Relaxed structures: monolayer ZrS2 on PdTe2

The learned potential PET-MAD placed the sheet on the contact. DFT then relaxed the sheet and the contact's outer planes.

The sheet on a slab of the contact (Pd26S32Te52Zr16), relaxed in r2SCAN+rVV10:
126
Lattice="14.7125 0 0 -7.3562 12.7414 0 0 0 28.1495" pbc="T T F"
Te 6.224 0.327 7.091
Te 10.186 1.307 7.091
Te -0.566 2.287 7.091
Te 3.395 3.267 7.091
Te 7.356 4.247 7.091
Te 11.317 5.227 7.091
Te 0.566 6.207 7.091
Te 4.527 7.187 7.091
Te 8.488 8.168 7.091
Te -2.264 9.148 7.091
Te 1.698 10.128 7.091
Te 5.659 11.108 7.091
Te -5.093 12.088 7.091
Pd 12.449 0.653 8.449
Pd 1.698 1.633 8.449
Pd 5.659 2.614 8.449
Pd 9.62 3.594 8.449
Pd -1.132 4.574 8.449
Pd 2.829 5.554 8.449
Pd 6.79 6.534 8.449
Pd -3.961 7.514 8.449
Pd 0 8.494 8.449
Pd 3.961 9.474 8.449
Pd 7.922 10.454 8.449
Pd -2.829 11.435 8.449
Pd 1.132 12.415 8.449
Te 0 0 9.775
Te 3.961 0.98 9.775
Te 7.922 1.96 9.775
Te 11.883 2.94 9.775
Te 1.132 3.92 9.775
Te 5.093 4.901 9.775
Te 9.054 5.881 9.775
Te -1.698 6.861 9.775
Te 2.263 7.841 9.775
Te 6.225 8.821 9.775
Te -4.527 9.801 9.775
Te -0.566 10.781 9.775
Te 3.395 11.761 9.775
Te 10.189 1.295 12.238
Te -0.559 2.286 12.232
Te 3.414 3.276 12.227
Te 7.364 4.249 12.21
Te 11.31 5.232 12.222
Te 0.564 6.215 12.231
Te 4.532 7.188 12.2
Te 8.487 8.171 12.2
Te -2.27 9.157 12.242
Te 1.698 10.121 12.242
Te 5.664 11.096 12.216
Te -5.082 12.093 12.233
Te 6.238 0.33 12.252
Pd 12.459 0.641 13.548
Pd 1.713 1.642 13.55
Pd 9.618 3.591 13.544
Pd -1.137 4.578 13.546
Pd 2.838 5.566 13.538
Pd 6.794 6.538 13.522
Pd -3.973 7.518 13.543
Pd 3.97 9.465 13.542
Pd 7.93 10.45 13.537
Pd 5.674 2.625 13.555
Pd -0.006 8.498 13.564
Pd -2.823 11.442 13.569
Pd 1.14 12.407 13.573
Te 3.984 1.006 14.91
Te 7.934 1.959 14.914
Te 11.878 2.926 14.885
Te 1.139 3.942 14.883
Te 5.107 4.928 14.897
Te 9.034 5.878 14.895
Te -1.728 6.865 14.899
Te 2.266 7.846 14.903
Te 6.238 8.808 14.897
Te -4.532 9.804 14.907
Te -0.567 10.781 14.929
Te 3.416 11.732 14.908
Te -7.33 12.732 14.887
S 6.639 0.229 18.145
S 2.935 0.234 18.209
S 10.335 0.259 18.206
S 4.779 3.388 18.188
S 8.508 3.41 18.188
S -0.696 6.568 18.233
S 2.948 6.573 18.195
S 6.646 6.591 18.156
S 10.361 6.587 18.193
S -2.541 9.777 18.153
S 1.129 9.782 18.153
S 4.794 9.812 18.175
S 8.48 9.806 18.175
S 13.989 0.261 18.264
S 1.107 3.396 18.283
S 12.187 3.415 18.281
Zr 6.639 2.349 19.614
Zr 4.807 5.534 19.621
Zr 8.483 5.538 19.621
Zr -4.386 8.719 19.614
Zr -0.705 8.723 19.626
Zr 2.969 8.725 19.617
Zr 6.644 8.721 19.604
Zr -2.552 11.901 19.61
Zr 1.124 11.911 19.607
Zr 2.965 2.343 19.693
Zr 10.318 2.357 19.692
Zr -2.545 5.54 19.706
Zr 1.135 5.535 19.708
Zr -6.233 11.901 19.678
Zr 4.8 11.91 19.675
Zr -0.714 2.351 19.761
S 4.81 7.66 21.049
S 8.48 7.668 21.047
S 4.831 1.266 21.077
S 8.456 1.278 21.074
S 3.002 4.476 21.112
S 6.648 4.472 21.054
S 10.298 4.497 21.11
S -2.547 7.698 21.086
S 1.139 7.691 21.087
S -4.372 10.831 21.07
S 2.939 10.838 21.07
S 6.633 10.816 21.089
S -0.71 10.852 21.051
S 1.145 1.262 21.152
S 12.131 1.276 21.15
S -0.705 4.498 21.167

The sheet on a slab of the contact (Pd32S38Te64Zr19), relaxed in r2SCAN+rVV10:
153
Lattice="-1.8391 -15.9267 0 12.8734 -9.556 0 0 0 28.3752" pbc="T T F"
Te 10.115 -23.359 7.106
Te 6.897 -20.97 7.106
Te 10.575 -19.378 7.106
Te 3.678 -18.581 7.106
Te 7.356 -16.988 7.106
Te 0.46 -16.192 7.106
Te 11.034 -15.396 7.106
Te 4.138 -14.6 7.106
Te 7.816 -13.007 7.106
Te 0.92 -12.21 7.106
Te 11.494 -11.414 7.106
Te 4.598 -10.618 7.106
Te 8.276 -9.025 7.106
Te 1.379 -8.229 7.106
Te 5.057 -6.636 7.106
Te 1.839 -4.247 7.106
Pd 9.195 -21.236 8.507
Pd 5.977 -18.847 8.507
Pd 9.655 -17.254 8.507
Pd 2.759 -16.458 8.507
Pd 6.437 -14.865 8.507
Pd -0.46 -14.069 8.507
Pd 10.115 -13.272 8.507
Pd 3.218 -12.476 8.507
Pd 6.897 -10.883 8.507
Pd 0 -10.087 8.507
Pd 10.575 -9.291 8.507
Pd 3.678 -8.494 8.507
Pd 7.356 -6.902 8.507
Pd 0.46 -6.105 8.507
Pd 4.138 -4.513 8.507
Pd 0.92 -2.124 8.507
Te 8.276 -19.112 9.865
Te 5.057 -16.723 9.865
Te 8.736 -15.13 9.865
Te 1.839 -14.334 9.865
Te 5.517 -12.741 9.865
Te -1.379 -11.945 9.865
Te 9.195 -11.149 9.865
Te 2.299 -10.352 9.865
Te 5.977 -8.76 9.865
Te -0.92 -7.963 9.865
Te 9.655 -7.167 9.865
Te 2.759 -6.371 9.865
Te 6.437 -4.778 9.865
Te -0.46 -3.982 9.865
Te 3.218 -2.389 9.865
Te 0 0 9.865
Te 10.114 -23.351 12.372
Te 6.902 -20.967 12.398
Te 10.58 -19.377 12.392
Te 3.688 -18.576 12.386
Te 7.356 -16.985 12.377
Te 0.46 -16.196 12.381
Te 11.038 -15.399 12.379
Te 4.137 -14.594 12.392
Te 7.825 -13 12.37
Te 0.93 -12.209 12.376
Te 11.501 -11.41 12.395
Te 4.6 -10.617 12.399
Te 8.279 -9.025 12.39
Te 1.381 -8.222 12.387
Te 5.06 -6.635 12.358
Te 1.842 -4.24 12.393
Pd 9.202 -21.232 13.749
Pd 9.652 -17.251 13.736
Pd 2.758 -16.455 13.746
Pd 6.446 -14.855 13.727
Pd -0.459 -14.065 13.716
Pd 10.12 -13.276 13.732
Pd 6.9 -10.885 13.748
Pd 0.009 -10.09 13.742
Pd 10.582 -9.282 13.744
Pd 3.682 -8.485 13.733
Pd 7.352 -6.9 13.734
Pd 0.463 -6.097 13.747
Pd 4.147 -4.514 13.726
Pd 5.984 -18.844 13.75
Pd 3.221 -12.474 13.755
Pd 0.922 -2.12 13.757
Te 7.804 -23.081 15.133
Te 11.948 -17.521 15.118
Te 5.072 -16.7 15.122
Te -1.824 -15.902 15.143
Te 8.734 -15.126 15.141
Te 1.813 -14.332 15.137
Te 5.524 -12.749 15.149
Te -1.362 -11.962 15.14
Te 9.214 -11.158 15.124
Te 2.316 -10.337 15.141
Te 5.969 -8.759 15.136
Te 2.772 -6.356 15.138
Te 6.437 -4.782 15.141
Te 3.23 -2.41 15.135
Te 8.285 -19.109 15.152
Te 12.404 -13.532 15.152
S 6.726 -20.494 18.451
S 10.393 -20.483 18.464
S 1.209 -17.301 18.477
S 4.876 -17.317 18.492
S 8.565 -17.315 18.459
S -0.631 -14.126 18.457
S 3.058 -14.126 18.47
S 6.716 -14.125 18.459
S 10.409 -14.118 18.459
S 1.198 -10.935 18.471
S 4.882 -10.937 18.45
S 8.555 -10.928 18.491
S 12.233 -10.947 18.461
S -0.628 -7.753 18.498
S 3.037 -7.768 18.466
S 6.737 -7.751 18.472
S 10.401 -7.763 18.482
S 1.205 -4.568 18.454
S 4.876 -4.557 18.463
Zr 10.404 -24.742 19.918
Zr 8.562 -21.555 19.912
Zr 3.042 -18.374 19.939
Zr 6.724 -18.373 19.916
Zr 10.397 -18.371 19.931
Zr 1.203 -15.182 19.923
Zr 4.886 -15.184 19.932
Zr 8.562 -15.185 19.904
Zr -0.636 -12.002 19.914
Zr 3.045 -12 19.907
Zr 6.72 -12.001 19.917
Zr 10.401 -12.003 19.925
Zr 1.208 -8.816 19.94
Zr 4.883 -8.815 19.91
Zr 8.561 -8.813 19.946
Zr -0.634 -5.626 19.924
Zr 3.045 -5.63 19.909
Zr 6.722 -5.628 19.91
Zr 1.204 -2.444 19.907
S 4.883 -6.69 21.345
S 10.402 -22.618 21.352
S 4.887 -19.441 21.36
S 8.557 -19.435 21.361
S -0.634 -16.248 21.355
S 3.042 -16.242 21.365
S 6.734 -16.248 21.354
S 10.394 -16.238 21.356
S 1.205 -13.058 21.353
S 4.883 -13.056 21.36
S 8.557 -13.069 21.351
S 12.243 -13.06 21.36
S -0.639 -9.885 21.363
S 3.053 -9.883 21.359
S 6.711 -9.878 21.361
S 10.409 -9.881 21.365
S 1.213 -6.684 21.361
S 8.561 -6.678 21.361
S 3.035 -3.512 21.357
